Relaxed surfaces of Cu2TiTe3 (C2/m)

Miller indices refer to the conventional cell with roughly a = 19.7 Å, b = 4.0 Å, c = 7.1 Å, beta = 95.9°. A slab's termination, or an adsorbate's site, needn't be the most stable one. Unless it was free, the lattice is the bulk crystal's, which may come from another functional.

A (100) slab with Te4 beyond the crystal's formula (8 Cu, 16 Te and 4 Ti atoms), relaxed in r2SCAN+rVV10:
28
Lattice="7.9549 0 0 3.9774 7.1073 0 0 0 24.5969" pbc="T T F"
Te 1.989 2.141 7.421
Te 8.529 6.257 7.406
Te 11.358 6.257 7.406
Te 5.966 2.595 7.54
Cu 3.787 3.882 8.213
Cu 8.145 3.882 8.213
Ti 4.056 1.371 9.269
Ti 7.876 1.371 9.269
Te 5.966 6.939 10.408
Te 9.944 7.055 10.694
Te 3.955 3.67 10.758
Te 7.977 3.67 10.758
Cu 1.989 2.168 11.345
Cu 5.966 2.325 11.563
Cu 1.989 0.158 13.034
Cu 5.966 0.315 13.252
Te 3.955 5.92 13.839
Te 7.977 5.92 13.839
Te 1.989 2.535 13.903
Te 5.966 2.651 14.189
Ti 3.899 1.112 15.328
Ti 8.034 1.112 15.328
Cu 3.787 5.708 16.384
Cu 8.145 5.708 16.384
Te 5.966 6.995 17.057
Te 5.966 0.342 17.176
Te 3.403 3.333 17.191
Te 8.529 3.333 17.191

A (100) slab with Te10 beyond the crystal's formula (12 Cu, 28 Te and 6 Ti atoms), relaxed in r2SCAN+rVV10:
46
Lattice="7.1073 0 0 0 7.9549 0 0 0 34.4211" pbc="T T F"
Te 6.945 7.542 6.893
Te 5.323 1.724 7.274
Te 4.527 5.255 8.256
Te 6.973 3.843 8.67
Ti 5.61 7.708 9.294
Te 3.377 0.013 10.619
Te 0.172 1.593 10.576
Te 3.512 4.061 10.62
Te 0.21 6.109 10.694
Cu 4.846 1.979 11.307
Cu 4.862 6.079 11.547
Cu 6.831 1.981 13.113
Cu 6.812 5.954 13.249
Te 4.427 1.991 13.931
Te 1.154 3.958 13.901
Te 1.141 0.004 13.952
Te 4.4 5.968 14.077
Ti 5.903 0.018 15.181
Ti 5.925 3.954 15.157
Cu 1.236 0.01 16.531
Cu 1.262 3.965 16.483
Te 6.739 1.999 17.179
Te 3.751 3.967 17.242
Te 6.76 5.951 17.17
Te 3.731 0.015 17.251
Cu 2.121 2.001 17.938
Cu 2.147 5.956 17.89
Ti 4.588 5.948 19.24
Ti 4.565 2.012 19.265
Te 6.09 7.953 20.344
Te 2.229 2.008 20.52
Te 6.063 3.975 20.49
Te 2.242 5.962 20.469
Cu 3.679 0.012 21.173
Cu 3.659 3.985 21.308
Cu 5.628 7.842 22.874
Cu 5.644 3.987 23.114
Te 3.173 7.812 23.727
Te 6.978 1.905 23.801
Te 3.212 4.373 23.845
Te 0.006 5.954 23.802
Ti 4.881 6.213 25.127
Te 3.517 2.123 25.751
Te 5.963 0.711 26.165
Te 5.167 4.243 27.147
Te 3.545 6.379 27.528

A (100) slab with Cu2Te6 beyond the crystal's formula (10 Cu, 18 Te and 4 Ti atoms), relaxed in r2SCAN+rVV10:
32
Lattice="7.1073 0 0 0 7.9549 0 0 0 31.0778" pbc="T T F"
Te 6.457 0 8.712
Te 6.601 2.188 10.548
Te 6.601 5.767 10.548
Cu 0.868 0 10.72
Te 3.419 0 10.745
Te 3.374 3.977 10.684
Cu 1.884 2.07 11.517
Cu 1.884 5.884 11.517
Ti 4.37 2.004 12.572
Ti 4.37 5.951 12.572
Te 5.961 3.977 13.71
Te 5.916 0 13.756
Te 2.147 2.001 14.066
Te 2.147 5.954 14.066
Cu 3.578 0 14.722
Cu 3.622 3.977 14.711
Cu 5.627 0 16.367
Cu 5.671 3.977 16.356
Te 7.102 1.977 17.012
Te 7.102 5.978 17.012
Te 3.333 3.977 17.322
Te 3.288 0 17.367
Ti 4.879 1.973 18.505
Ti 4.879 5.982 18.505
Cu 0.257 1.907 19.561
Cu 0.257 6.048 19.561
Te 5.83 3.977 20.332
Te 5.875 0 20.394
Cu 1.274 3.977 20.358
Te 2.648 1.79 20.53
Te 2.648 6.165 20.53
Te 2.792 3.977 22.366

A (100) slab with Cu2Te2 beyond the crystal's formula (6 Cu, 8 Te and 2 Ti atoms), relaxed in r2SCAN+rVV10:
16
Lattice="3.9774 0 0 0 7.1073 0 0 0 25.9196" pbc="T T F"
Te 1.989 6.544 7.865
Te 0 3.496 8.028
Cu 0 0.893 8.091
Cu 1.989 2.011 8.877
Ti 1.989 4.497 9.998
Te 0 5.992 11.192
Te 1.989 2.205 11.425
Cu 0 3.639 12.116
Cu 0 5.61 13.804
Te 1.989 7.044 14.494
Te 0 3.257 14.728
Ti 1.989 4.752 15.922
Cu 1.989 0.131 17.043
Cu 0 1.249 17.829
Te 0 5.753 17.892
Te 1.989 2.705 18.054

A (100) slab with Cu2Te2 beyond the crystal's formula (14 Cu, 20 Te and 6 Ti atoms), relaxed in r2SCAN+rVV10:
40
Lattice="3.9774 0 0 0 14.2146 0 0 0 32.5548" pbc="T T F"
Cu 0 0.713 7.822
Te 1.989 2.185 8.085
Te 0 12.486 8.279
Ti 1.989 13.972 9.419
Cu 1.989 2.313 10.675
Te 0 7.956 11.115
Te 1.989 4.869 11.174
Cu 1.989 9.423 11.282
Te 0 0.762 11.404
Te 1.989 12.012 11.579
Cu 0 3.32 11.973
Cu 0 10.424 12.251
Ti 0 5.785 13.165
Ti 0 12.912 13.551
Te 1.989 7.271 14.399
Te 0 3.468 14.538
Te 1.989 0.194 14.721
Te 0 10.581 14.808
Cu 1.989 4.893 15.233
Cu 1.989 12.009 15.559
Cu 1.989 6.83 16.996
Cu 1.989 13.946 17.321
Te 0 8.258 17.747
Te 1.989 4.43 17.834
Te 0 1.157 18.017
Te 1.989 11.568 18.156
Ti 0 5.927 19.004
Ti 0 13.054 19.39
Cu 0 8.415 20.304
Cu 0 1.304 20.582
Te 1.989 6.827 20.976
Te 0 3.862 21.151
Cu 1.989 9.416 21.273
Te 0 10.883 21.44
Te 1.989 13.97 21.38
Cu 1.989 2.311 21.88
Ti 1.989 4.867 23.136
Te 0 6.354 24.276
Te 1.989 2.44 24.469
Cu 0 3.911 24.733

A (100) slab (8 Cu, 12 Te and 4 Ti atoms), relaxed in r2SCAN+rVV10:
24
Lattice="3.9774 0 0 0 7.1073 0 0 0 32.5548" pbc="T T F"
Cu 0 1.025 7.765
Te 1.989 2.467 8.062
Te 0 5.687 8.115
Ti 1.989 7.104 9.327
Cu 1.989 2.492 10.646
Te 0 0.894 11.332
Te 1.989 4.99 11.404
Cu 0 3.383 12.054
Ti 0 5.813 13.406
Te 1.989 0.203 14.592
Te 0 3.472 14.633
Cu 1.989 4.9 15.376
Cu 1.989 6.832 17.179
Te 0 1.153 17.921
Te 1.989 4.422 17.962
Ti 0 5.918 19.149
Cu 0 1.241 20.501
Te 0 3.731 21.222
Te 1.989 6.742 21.15
Cu 1.989 2.132 21.909
Ti 1.989 4.628 23.227
Te 0 6.045 24.44
Te 1.989 2.157 24.493
Cu 0 3.599 24.789

A (100) slab with Cu4Te10 beyond the crystal's formula (12 Cu, 22 Te and 4 Ti atoms), relaxed in r2SCAN+rVV10:
38
Lattice="7.1073 0 0 0 7.9549 0 0 0 34.2755" pbc="T T F"
Te 3.387 7.726 9.017
Te 2.041 1.941 10.324
Te 5.892 3.401 10.485
Te 6.123 0.6 10.591
Te 2.131 5.832 10.655
Cu 3.546 3.813 11.27
Cu 3.547 7.947 11.5
Cu 5.585 0.078 13.042
Cu 5.566 3.928 13.016
Te 6.969 5.965 13.735
Te 7.03 2.018 13.938
Te 3.167 3.953 13.898
Te 3.194 0.021 14.001
Ti 4.696 2.033 15.146
Ti 4.688 5.912 15.06
Cu 0.02 5.947 16.35
Cu 0.009 2.01 16.498
Te 5.512 4.002 17.127
Te 2.496 5.942 17.149
Te 5.506 7.934 17.075
Te 2.502 2.009 17.201
Cu 0.891 7.933 17.777
Cu 0.88 3.996 17.925
Ti 3.312 7.911 19.129
Ti 3.319 4.031 19.215
Te 4.814 1.968 20.275
Te 0.978 7.925 20.337
Te 4.84 5.99 20.378
Te 1.039 3.979 20.541
Cu 2.423 1.911 21.234
Cu 2.442 6.016 21.259
Cu 4.461 1.997 22.776
Cu 4.462 6.131 23.006
Te 5.877 4.111 23.62
Te 1.884 1.389 23.685
Te 2.116 6.542 23.791
Te 5.966 0.048 23.951
Te 4.621 2.218 25.259

A (100) slab with Cu8Te10 beyond the crystal's formula (16 Cu, 22 Te and 4 Ti atoms), relaxed in r2SCAN+rVV10:
42
Lattice="7.1073 0 0 0 7.9549 0 0 0 32.5548" pbc="T T F"
Te 2.727 1.859 7.91
Te 4.574 3.977 7.88
Te 2.727 6.096 7.91
Cu 2.276 3.977 9.221
Cu 3.13 0 9.579
Cu 2.366 1.99 10.784
Cu 2.366 5.965 10.784
Te 0.842 0 11.278
Te 4.979 1.974 11.353
Te 0.897 3.977 11.384
Te 4.979 5.981 11.353
Cu 3.343 0 12.118
Cu 3.402 3.977 12.065
Ti 5.802 0 13.359
Ti 5.807 3.977 13.364
Te 0.182 1.987 14.569
Te 0.182 5.968 14.569
Te 3.469 0 14.67
Te 3.48 3.977 14.651
Cu 4.898 1.991 15.391
Cu 4.898 5.964 15.391
Cu 6.834 1.991 17.164
Cu 6.834 5.964 17.164
Te 1.155 0 17.885
Te 1.145 3.977 17.904
Te 4.442 1.987 17.986
Te 4.442 5.968 17.986
Ti 5.929 0 19.196
Ti 5.925 3.977 19.191
Cu 1.282 0 20.437
Cu 1.222 3.977 20.49
Te 6.753 1.974 21.202
Te 3.728 3.977 21.171
Te 6.753 5.981 21.202
Te 3.782 0 21.276
Cu 2.259 1.99 21.771
Cu 2.259 5.965 21.771
Cu 1.495 0 22.976
Cu 2.349 3.977 23.334
Te 1.898 1.859 24.645
Te 1.898 6.096 24.645
Te 0.051 3.977 24.675

A (100) slab with Te3Ti beyond the crystal's formula (14 Cu, 24 Te and 8 Ti atoms), relaxed in r2SCAN+rVV10:
46
Lattice="7.1073 0 0 0 7.9549 0 0 0 32.5548" pbc="T T F"
Cu 0.982 0.012 7.804
Cu 0.982 3.966 7.804
Te 2.405 5.966 8.102
Te 5.644 0 8.154
Te 2.383 1.989 8.245
Te 5.644 3.978 8.154
Ti 7.063 1.989 9.41
Ti 7.031 5.966 9.383
Cu 2.413 5.966 10.681
Te 0.865 0.045 11.358
Te 4.89 1.989 11.407
Te 0.865 3.932 11.358
Te 4.926 5.966 11.408
Cu 3.339 0 12.08
Cu 3.339 3.977 12.08
Ti 5.808 0.022 13.367
Ti 5.808 3.956 13.367
Te 3.464 0 14.647
Te 0.181 1.989 14.605
Te 3.464 3.977 14.647
Te 0.183 5.966 14.568
Cu 4.884 1.989 15.394
Cu 4.893 5.966 15.364
Cu 6.839 1.989 17.191
Cu 6.848 5.966 17.161
Te 1.161 0 17.908
Te 1.161 3.978 17.908
Te 4.443 5.966 17.95
Te 4.442 1.989 17.987
Ti 5.924 3.999 19.188
Ti 5.924 7.933 19.188
Cu 1.285 0 20.475
Cu 1.285 3.978 20.475
Te 6.806 1.989 21.146
Te 6.842 5.966 21.147
Te 3.76 4.023 21.197
Te 3.76 7.91 21.197
Cu 2.211 1.989 21.873
Ti 4.668 5.966 23.145
Ti 4.701 1.989 23.172
Te 2.241 5.966 24.31
Te 6.088 0 24.401
Te 6.088 3.977 24.401
Te 2.22 1.989 24.453
Cu 3.643 3.989 24.75
Cu 3.643 7.943 24.75

A (100) slab with Te8Ti2 beyond the crystal's formula (12 Cu, 26 Te and 8 Ti atoms), relaxed in r2SCAN+rVV10:
46
Lattice="7.1073 0 0 0 7.9549 0 0 0 34.4211" pbc="T T F"
Te 7.035 0 7.029
Te 5.093 1.977 7.467
Te 5.093 5.978 7.467
Ti 5.85 3.977 9.408
Ti 5.695 0 9.497
Te 3.535 3.978 10.457
Te 0.192 1.985 10.597
Te 0.192 5.97 10.597
Te 3.419 0 10.674
Cu 4.871 1.981 11.41
Cu 4.871 5.974 11.411
Cu 6.835 1.994 13.192
Cu 6.835 5.961 13.193
Te 1.145 0 13.943
Te 1.159 3.977 13.93
Te 4.424 1.996 13.985
Te 4.424 5.959 13.986
Ti 5.91 0 15.164
Ti 5.921 3.977 15.165
Cu 1.24 0.001 16.519
Cu 1.248 3.976 16.51
Te 3.742 0.002 17.244
Te 6.746 1.991 17.179
Te 3.744 3.976 17.242
Te 6.749 5.964 17.178
Cu 2.135 1.99 17.911
Cu 2.143 5.965 17.902
Ti 4.57 1.989 19.256
Ti 4.58 5.966 19.258
Te 6.066 0.008 20.435
Te 6.066 3.97 20.436
Te 2.224 1.989 20.491
Te 2.238 5.966 20.478
Cu 3.656 0.005 21.228
Cu 3.656 3.972 21.229
Cu 5.619 3.985 23.011
Cu 5.619 7.947 23.01
Te 7.071 5.966 23.747
Te 3.191 3.981 23.824
Te 3.191 7.951 23.824
Te 6.955 1.989 23.964
Ti 4.796 5.966 24.924
Ti 4.64 1.989 25.013
Te 5.398 3.99 26.954
Te 5.398 7.943 26.954
Te 3.455 5.966 27.392
